Relaxed surfaces of SrCdInSb2 (R-3m)

Miller indices refer to the conventional cell with roughly a = 4.6 Å, c = 51.3 Å. A slab's termination, or an adsorbate's site, needn't be the most stable one. Unless it was free, the lattice is the bulk crystal's, which may come from another functional.

A (10-17) slab (6 Cd, 6 In, 12 Sb and 6 Sr atoms), relaxed in r2SCAN+rVV10:
30
Lattice="4.6359 0 0 -2.3179 19.545 0 0 0 24.5844" pbc="T T F"
Cd 2.318 11.42 8.231
Sb 0 12.943 8.194
Sb 2.318 3.994 8.727
Sr 2.318 15.281 8.698
In 0 2.301 8.848
Sb 0 17.651 8.751
Sb 2.318 8.718 8.924
Sr 0 6.399 9.004
In 2.318 19.124 9.436
Cd 0 10.066 9.931
Cd 0 13.323 11.059
In 2.318 4.275 11.655
Sb 2.318 14.793 11.932
Sr 0 17.211 12.143
Sb 0 0.164 12.322
Sb 0 5.911 12.262
Sr 2.318 8.409 12.441
Sb 0 10.827 12.653
In 2.318 1.8 12.929
Cd 2.318 12.297 13.525
Cd 2.318 15.554 14.654
In 0 6.496 15.148
Sr 2.318 19.221 15.58
In 0 3.774 15.736
Sb 0 16.902 15.66
Sb 2.318 7.969 15.833
Sb 2.318 2.081 15.857
Sr 0 10.339 15.886
Sb 2.318 12.677 16.391
Cd 0 14.2 16.353

A (0001) slab (2 Cd, 2 In, 4 Sb and 2 Sr atoms), relaxed in r2SCAN+rVV10:
10
Lattice="4.6359 0 0 -2.3179 4.0148 0 0 0 30.5453" pbc="T T F"
Cd 0 0 7.992
Sb 0 2.677 8.568
Sr 2.318 1.338 10.669
Sb 0 0 12.723
In 0 2.677 13.885
In 0 2.677 16.66
Sb 2.318 1.338 17.822
Sr 0 0 19.876
Sb 0 2.677 21.977
Cd 2.318 1.338 22.553

A (10-14) slab (6 Cd, 6 In, 12 Sb and 6 Sr atoms), relaxed in r2SCAN+rVV10:
30
Lattice="4.6359 0 0 0 17.9696 0 0 0 26.0703" pbc="T T F"
Sb 2.318 9.102 7.937
In 0 7.225 8.1
Sr 0 11.504 8.52
Sb 2.318 13.911 8.903
Cd 2.318 16.731 8.869
Sb 0 0.301 9.087
Sr 2.318 2.574 9.963
Cd 0 14.933 10.197
Sb 0 5.073 10.409
In 2.318 9.099 10.807
In 2.318 6.418 11.553
Sb 0 10.639 11.669
Cd 0 0.136 11.95
Sr 2.318 12.968 12.323
Sb 0 15.316 13.005
Sb 2.318 1.458 13.065
Sr 0 3.805 13.748
Cd 2.318 16.637 14.12
Sb 2.318 6.134 14.401
In 0 10.356 14.518
In 0 7.675 15.263
Sb 2.318 11.7 15.661
Cd 2.318 1.84 15.873
Sr 0 14.2 16.107
Sb 2.318 16.473 16.984
Cd 0 0.043 17.202
Sb 0 2.863 17.167
Sr 2.318 5.269 17.55
In 2.318 9.549 17.97
Sb 0 7.672 18.133

A (1 0 -1 10) slab (8 Cd, 8 In, 16 Sb and 8 Sr atoms), relaxed in r2SCAN+rVV10:
40
Lattice="4.6359 0 0 0 21.7565 0 0 0 26.6867" pbc="T T F"
Sb 0 3.665 7.416
Sr 2.318 1.364 7.875
Sb 0 20.661 8.083
Cd 2.318 4.901 8.227
In 2.318 19.042 8.537
Sb 0 14.948 9.114
Sb 0 10.205 9.212
Cd 2.318 8.704 9.396
Sr 2.318 12.624 9.39
In 2.318 16.505 9.668
Sr 0 3.762 10.85
Sb 2.318 6.236 10.761
In 0 21.383 10.933
Sb 2.318 1.347 11.235
Cd 0 7.786 11.366
Cd 0 10.971 12.028
Sb 2.318 17.452 12.447
Sr 0 14.996 12.495
Sb 2.318 12.539 12.665
In 0 19.194 12.658
In 2.318 2.093 14.029
Sb 0 8.748 14.022
Sb 0 3.835 14.239
Sr 2.318 6.292 14.191
Cd 2.318 10.316 14.659
Cd 2.318 13.501 15.32
Sb 0 19.941 15.451
Sr 2.318 17.525 15.837
In 2.318 21.661 15.754
Sb 0 15.051 15.925
In 0 4.782 17.018
Sr 0 8.663 17.296
Cd 0 12.583 17.291
Sb 2.318 11.082 17.475
Sb 2.318 6.34 17.573
In 0 2.246 18.15
Cd 0 16.386 18.46
Sb 2.318 0.626 18.604
Sr 0 19.923 18.812
Sb 2.318 17.622 19.271
